Relaxed crystal structures

TbCu4Au (F-43m), relaxed in PBE:
{"group": "F-43m", "cell": {"a": 7.149}, "sites": [["Tb", "4a", 0, 0, 0], ["Au", "4c", 0.25, 0.25, 0.25], ["Cu", "16e", 0.6241, 0.6241, 0.6241]]}
